Relaxed point defects in CsCuMgTe2 (I-4m2)

Each is one defect in a periodic cell, named by the atoms that it adds and removes. Nearby atoms may have rearranged, and its site needn't be the most stable one. Unless it was free, the lattice is the bulk crystal's, which may come from another functional.

Li in place of one Mg atom (Cs19Cu19LiMg18Te38, charge -1), relaxed in r2SCAN+rVV10:
95
Lattice="-6.6483 11.0805 7.8526 -6.6483 11.0805 -7.8526 -8.8644 -13.2966 0" pbc="T T T"
Te -13.296 -4.431 -5.556
Te -13.305 -0.002 -5.554
Te -13.303 4.431 -5.555
Te -8.883 4.436 -5.553
Te -8.856 8.865 -5.555
Te -8.855 13.296 -5.555
Cu -11.077 -4.428 -3.916
Mg -13.293 -2.218 -3.927
Mg -8.868 -2.204 -3.919
Cu -15.512 0.002 -3.924
Cu -11.089 0.004 -3.924
Mg -17.728 2.217 -3.928
Mg -13.301 2.215 -3.928
Mg -8.879 2.22 -3.928
Cu -15.517 4.432 -3.929
Cu -11.089 4.433 -3.925
Cu -6.651 4.432 -3.934
Mg -13.297 6.646 -3.926
Mg -4.417 6.641 -3.927
Mg -8.862 6.65 -3.927
Cu -11.07 8.864 -3.926
Cu -6.639 8.864 -3.929
Mg -13.276 11.076 -3.929
Mg -8.854 11.081 -3.928
Cu -11.068 13.292 -3.926
Te -11.077 -6.628 -2.302
Te -15.507 -2.213 -2.3
Te -11.086 -2.199 -2.29
Te -6.646 -2.204 -2.302
Te -15.513 2.217 -2.299
Te -11.09 2.221 -2.294
Te -6.67 2.224 -2.306
Te -15.512 6.644 -2.304
Te -11.079 6.65 -2.299
Te -6.648 6.655 -2.304
Te -15.487 11.074 -2.309
Te -11.064 11.078 -2.293
Te -11.074 15.499 -2.295
Cs -8.864 -8.875 -0.062
Cs -13.306 -4.423 0.025
Cs -8.867 -4.436 0.001
Cs -4.429 -4.433 -0.001
Cs -8.865 -0.003 0.004
Cs -4.411 0.006 -0.025
Cs -17.721 4.422 0.025
Cs -13.307 4.424 0.023
Cs -8.863 4.44 -0.001
Cs -4.412 4.434 -0.026
Cs -17.747 8.864 -0.028
Cs -13.294 8.856 -0.001
Cs -8.85 8.873 0.024
Cs -17.748 13.287 -0.026
Cs -13.295 13.297 0.004
Cs -13.293 17.731 0
Cs -13.312 -0.003 0.064
Cs -8.847 13.297 0.064
Te -11.078 -6.648 2.299
Te -15.515 -2.194 2.324
Te -11.062 -2.215 2.308
Te -6.628 -2.222 2.297
Te -15.516 2.196 2.318
Te -11.066 2.209 2.302
Te -6.629 2.208 2.296
Te -11.077 6.646 2.305
Te -6.642 6.623 2.306
Te -15.518 6.673 2.305
Te -15.531 11.086 2.298
Te -11.095 11.088 2.308
Te -11.095 15.511 2.308
Mg -11.094 -4.424 3.927
Cu -13.341 -2.178 3.928
Cu -8.859 -2.216 3.915
Li -15.513 0.004 3.923
Cu -17.682 2.176 3.932
Cu -13.336 2.171 3.921
Cu -8.86 2.206 3.916
Mg -15.514 4.409 3.895
Mg -11.089 4.418 3.927
Mg -6.642 4.417 3.932
Cu -8.858 6.641 3.933
Cu -4.434 6.644 3.932
Cu -13.299 6.652 3.928
Mg -11.066 8.875 3.927
Mg -6.645 8.888 3.896
Cu -13.3 11.09 3.919
Cu -8.825 11.125 3.93
Mg -11.106 -0.003 3.957
Mg -11.05 13.3 3.961
Te -13.32 -0.001 5.53
Te -13.299 4.452 5.547
Te -8.854 8.848 5.548
Te -8.835 13.301 5.535
Te -13.299 -4.454 5.552
Te -8.861 4.417 5.551
Cs -15.509 -2.207 7.79

Li in place of one Mg atom (Cs19Cu19LiMg18Te38, charge +1), relaxed in r2SCAN+rVV10:
95
Lattice="-6.6483 11.0805 7.8526 -6.6483 11.0805 -7.8526 -8.8644 -13.2966 0" pbc="T T T"
Te -13.297 -4.434 -5.54
Te -13.296 -0.006 -5.536
Te -13.295 4.429 -5.545
Te -8.868 4.426 -5.543
Te -8.87 8.865 -5.544
Te -8.872 13.297 -5.536
Cu -11.079 -4.437 -3.912
Mg -13.3 -2.22 -3.916
Mg -8.865 -2.218 -3.907
Cu -15.515 0.001 -3.915
Cu -11.081 -0.002 -3.916
Mg -17.725 2.217 -3.919
Mg -13.3 2.213 -3.92
Mg -8.869 2.209 -3.919
Cu -15.515 4.439 -3.92
Cu -11.083 4.431 -3.916
Cu -6.649 4.423 -3.92
Mg -13.298 6.646 -3.918
Mg -8.864 6.645 -3.918
Mg -4.431 6.639 -3.918
Cu -11.081 8.864 -3.919
Cu -6.648 8.857 -3.918
Mg -13.29 11.081 -3.923
Mg -8.861 11.079 -3.919
Cu -11.084 13.3 -3.917
Te -11.081 -6.649 -2.297
Te -11.086 -2.218 -2.289
Te -6.642 -2.219 -2.291
Te -15.513 2.226 -2.3
Te -11.086 2.216 -2.293
Te -6.657 2.21 -2.298
Te -6.65 6.64 -2.293
Te -15.512 6.66 -2.292
Te -11.082 6.65 -2.291
Te -15.503 11.089 -2.301
Te -11.077 11.088 -2.294
Te -6.65 11.079 -2.299
Te -11.075 15.52 -2.292
Cs -8.866 -8.894 -0.017
Cs -13.318 -4.426 0.025
Cs -8.87 -4.444 0.011
Cs -4.431 -4.435 0.012
Cs -13.328 -0.002 0.045
Cs -8.877 -0.002 0.016
Cs -4.421 0.017 0.001
Cs -17.716 4.425 0.024
Cs -13.318 4.42 0.024
Cs -8.874 4.433 0.012
Cs -4.424 4.416 0.001
Cs -17.74 8.879 0
Cs -13.293 8.86 0.012
Cs -8.851 8.873 0.024
Cs -17.743 13.273 0.002
Cs -13.29 13.296 0.015
Cs -8.843 13.296 0.043
Cs -13.295 17.738 0.011
Te -11.083 -6.649 2.308
Te -15.518 -2.194 2.341
Te -11.079 -2.212 2.313
Te -6.65 -2.216 2.307
Te -15.521 2.193 2.342
Te -11.089 2.209 2.315
Te -6.657 2.219 2.309
Te -11.083 6.643 2.314
Te -6.651 6.641 2.316
Te -15.517 6.651 2.32
Te -15.511 11.072 2.311
Te -11.085 11.081 2.316
Te -11.088 15.504 2.316
Mg -11.08 -4.43 3.931
Cu -13.34 -2.17 3.93
Cu -8.867 -2.209 3.931
Li -15.51 -0.003 3.924
Cu -17.69 2.17 3.935
Cu -13.348 2.163 3.931
Cu -8.871 2.213 3.928
Mg -15.517 4.407 3.915
Mg -11.089 4.422 3.935
Mg -6.649 4.428 3.942
Cu -13.301 6.644 3.939
Cu -8.863 6.65 3.94
Cu -4.437 6.652 3.936
Mg -11.074 8.865 3.933
Mg -6.645 8.884 3.909
Cu -13.295 11.08 3.936
Cu -8.822 11.132 3.939
Mg -11.103 -0.004 3.962
Mg -11.057 13.291 3.962
Te -13.326 0.001 5.525
Te -8.835 13.302 5.527
Te -13.297 -4.424 5.55
Te -13.305 4.428 5.554
Te -8.869 4.436 5.56
Te -8.855 8.875 5.551
Cs -15.512 -2.19 7.834
